Relaxed structures: P6/mmm HfB2(10-11) on P63/mmc Ti2AlN(0001)

5 cells of HfB2(10-11) on 9 of Ti2AlN(0001), with [4-51-3] along [11-20]; the film is strained by +1.2% and −1.3% in the plane and +0.2% along its normal. The learned potential PET-MAD placed the film on the substrate, for up to three pairs of terminations. DFT then relaxed up to 6 Å on each side of the interface, with the rest of the substrate held and the rest of the film rigid, and the same atoms of each slab alone.

The interface (18 Al, 60 B, 30 Hf, 18 N and 36 Ti atoms), relaxed in r2SCAN+rVV10:
162
Lattice="8.9254 0 0 -4.4627 7.7296 0 0 0 38.4" pbc="T T F"
Al 0.001 1.715 6.926
Al 2.976 1.715 6.926
Al 5.951 1.715 6.926
Al -1.486 4.291 6.926
Al 1.489 4.291 6.926
Al 4.464 4.291 6.926
Al -2.974 6.868 6.926
Al 0.001 6.868 6.926
Al 2.976 6.868 6.926
Ti 1.487 0.858 9.153
Ti 4.462 0.858 9.153
Ti 7.438 0.858 9.153
Ti 0 3.434 9.153
Ti 2.975 3.434 9.153
Ti 5.95 3.434 9.153
Ti -1.488 6.011 9.153
Ti 1.487 6.011 9.153
Ti 4.462 6.011 9.153
N -0.001 0.001 10.325
N 2.974 0.001 10.325
N 5.949 0.001 10.325
N -1.489 2.577 10.325
N 1.486 2.577 10.325
N 4.462 2.577 10.325
N -2.976 5.154 10.325
N -0.001 5.154 10.325
N 2.974 5.154 10.325
Ti -0.001 1.718 11.486
Ti 2.974 1.718 11.486
Ti 5.949 1.718 11.486
Ti -1.489 4.294 11.486
Ti 1.487 4.294 11.486
Ti 4.462 4.294 11.486
Ti -2.976 6.871 11.486
Ti -0.001 6.871 11.486
Ti 2.974 6.871 11.486
Al 1.488 0.859 13.692
Al 4.463 0.859 13.692
Al 7.438 0.859 13.692
Al 0 3.435 13.692
Al 2.975 3.435 13.692
Al 5.95 3.435 13.692
Al -1.488 6.012 13.692
Al 1.488 6.012 13.692
Al 4.463 6.012 13.692
Ti -0.008 1.747 15.904
Ti 3.014 1.714 15.923
Ti 5.944 1.713 15.9
Ti -1.465 4.306 15.943
Ti 1.49 4.29 15.911
Ti 4.482 4.321 15.924
Ti 2.988 6.865 15.917
Ti -2.981 6.872 15.95
Ti -0.016 6.872 15.95
N 1.495 2.591 17.031
N 8.897 0.033 17.072
N -1.448 2.595 17.075
N 4.508 2.574 17.061
N 0.005 5.149 17.101
N 3.016 5.139 17.062
N -2.99 5.209 17.123
N -1.502 7.713 17.109
N 1.452 7.721 17.083
Ti 6.023 3.477 18.141
Ti 1.433 0.914 18.168
Ti 7.357 0.883 18.18
Ti 3.011 3.367 18.175
Ti 1.544 5.992 18.172
Ti 4.439 0.832 18.356
Ti 0.134 3.458 18.393
Ti -1.522 5.963 18.363
Ti 4.398 6.154 18.409
B 1.678 2.323 20.178
B 2.624 6.946 20.15
B -1.067 3.884 20.269
B 5.285 5.345 20.341
B 4.325 0.699 20.508
Hf -0.588 1.362 20.698
Hf 5.565 2.848 20.726
Hf 2.899 4.491 20.696
Hf 0.235 6.029 20.711
Hf -2.41 7.535 20.713
B 6 0.453 20.891
B 3.287 2.027 20.896
B 0.576 3.543 20.932
B 4.204 6.604 20.945
B -2.049 5.12 20.971
B 6.564 1.435 22.426
B 3.849 3.001 22.437
B 1.175 4.537 22.42
B -4.16 7.618 22.427
B -1.488 6.079 22.465
Hf 4.238 0.54 22.815
Hf 1.555 2.086 22.752
Hf -1.128 3.625 22.767
Hf 5.125 5.165 22.779
Hf 2.452 6.718 22.751
B 8.172 1.157 23.134
B 5.489 2.707 23.132
B 2.802 4.254 23.135
B 0.133 5.803 23.149
B -2.541 7.347 23.15
B 2.474 0.589 24.584
B -0.192 2.135 24.57
B 6.05 3.677 24.581
B 3.369 5.231 24.572
B 0.699 6.767 24.583
Hf 6.418 1.215 24.923
Hf 3.732 2.767 24.925
Hf 1.057 4.304 24.92
Hf -1.62 5.852 24.93
Hf 4.624 7.399 24.922
B 4.098 0.299 25.284
B 1.421 1.845 25.284
B -1.257 3.391 25.284
B 4.991 4.937 25.284
B 2.313 6.483 25.284
B 4.664 1.279 26.715
B 1.986 2.825 26.715
B -0.691 4.371 26.715
B -3.369 5.917 26.715
B 2.879 7.463 26.715
Hf 2.344 0.354 27.061
Hf -0.334 1.9 27.061
Hf 5.914 3.446 27.061
Hf 3.237 4.992 27.061
Hf 0.559 6.538 27.061
B 6.281 0.987 27.412
B 3.603 2.533 27.412
B 0.926 4.079 27.412
B -1.752 5.625 27.412
B 4.496 7.171 27.412
B 0.595 0.416 28.864
B 6.843 1.962 28.864
B 4.165 3.508 28.864
B 1.488 5.054 28.864
B -1.19 6.6 28.864
Hf 4.533 1.053 29.165
Hf 1.855 2.599 29.165
Hf -0.823 4.145 29.165
Hf 5.425 5.691 29.165
Hf 2.748 7.237 29.165
B 2.225 0.145 29.546
B -0.453 1.691 29.546
B 5.795 3.237 29.546
B 3.117 4.783 29.546
B 0.44 6.329 29.546
B 2.808 1.151 31.087
B 0.13 2.697 31.087
B 6.378 4.243 31.087
B 3.7 5.789 31.087
B 1.023 7.335 31.087
Hf 0.49 0.229 31.301
Hf 6.737 1.775 31.301
Hf 4.06 3.321 31.301
Hf 1.382 4.867 31.301
Hf -1.295 6.413 31.301
B 4.465 0.928 31.559
B 1.787 2.474 31.559
B -0.89 4.02 31.559
B 5.357 5.566 31.559
B 2.68 7.112 31.559

The strained slab of P6/mmm HfB2(10-11) alone (60 B and 30 Hf atoms), relaxed in r2SCAN+rVV10:
90
Lattice="8.9254 0 0 -4.4627 7.7296 0 0 0 25.6" pbc="T T F"
B 4.313 0.663 7.212
B 1.635 2.209 7.212
B -1.042 3.755 7.212
B 5.205 5.301 7.212
B 2.528 6.846 7.212
Hf -0.622 1.391 7.448
Hf 5.626 2.937 7.448
Hf 2.948 4.483 7.448
Hf 0.271 6.029 7.448
Hf -2.407 7.575 7.448
B 5.968 0.437 7.726
B 3.29 1.983 7.726
B 0.613 3.529 7.726
B -2.065 5.075 7.726
B 4.183 6.621 7.726
B 6.554 1.452 9.213
B 3.876 2.998 9.213
B 1.199 4.544 9.213
B -1.479 6.09 9.213
B -4.157 7.636 9.213
Hf 4.242 0.539 9.617
Hf 1.564 2.085 9.617
Hf -1.114 3.631 9.617
Hf 5.134 5.177 9.617
Hf 2.456 6.723 9.617
B 8.177 1.172 9.922
B 5.499 2.718 9.922
B 2.822 4.264 9.922
B 0.144 5.81 9.922
B -2.534 7.356 9.922
B 2.491 0.599 11.383
B -0.187 2.145 11.383
B 6.061 3.69 11.383
B 3.383 5.236 11.383
B 0.706 6.782 11.383
Hf 6.43 1.237 11.727
Hf 3.752 2.783 11.727
Hf 1.074 4.329 11.727
Hf -1.603 5.875 11.727
Hf -4.281 7.421 11.727
B 4.11 0.311 12.088
B 1.433 1.857 12.088
B -1.245 3.403 12.088
B 5.003 4.949 12.088
B 2.325 6.495 12.088
B 4.676 1.291 13.519
B 1.998 2.837 13.519
B -0.68 4.383 13.519
B -3.357 5.929 13.519
B 2.891 7.475 13.519
Hf 2.356 0.367 13.865
Hf -0.322 1.913 13.865
Hf 5.926 3.458 13.865
Hf 3.248 5.005 13.865
Hf 0.571 6.55 13.865
B 6.293 0.999 14.216
B 3.615 2.545 14.216
B 0.937 4.091 14.216
B -1.74 5.637 14.216
B 4.508 7.183 14.216
B 0.607 0.428 15.668
B 6.855 1.974 15.668
B 4.177 3.52 15.668
B 1.5 5.066 15.668
B -1.178 6.612 15.668
Hf 4.544 1.065 15.969
Hf 1.867 2.611 15.969
Hf -0.811 4.157 15.969
Hf 5.437 5.703 15.969
Hf 2.759 7.249 15.969
B 2.236 0.158 16.35
B -0.441 1.703 16.35
B 5.806 3.249 16.35
B 3.129 4.795 16.35
B 0.451 6.341 16.35
B 2.82 1.164 17.891
B 0.142 2.71 17.891
B 6.39 4.255 17.891
B 3.712 5.801 17.891
B 1.035 7.347 17.891
Hf 0.501 0.241 18.105
Hf 6.749 1.787 18.105
Hf 4.072 3.333 18.105
Hf 1.394 4.879 18.105
Hf -1.284 6.425 18.105
B 4.477 0.94 18.363
B 1.799 2.486 18.363
B -0.879 4.032 18.363
B 5.369 5.578 18.363
B 2.692 7.124 18.363
